Relaxed crystal structures

Co8Cu (I4/mmm), relaxed in r2SCAN:
{"group": "I4/mmm", "cell": {"a": 7.435, "c": 3.549}, "sites": [["Co", "8h", 0.3314, 0.3314, 0], ["Co", "8i", 0.3354, 0, 0], ["Cu", "2a", 0, 0, 0]]}
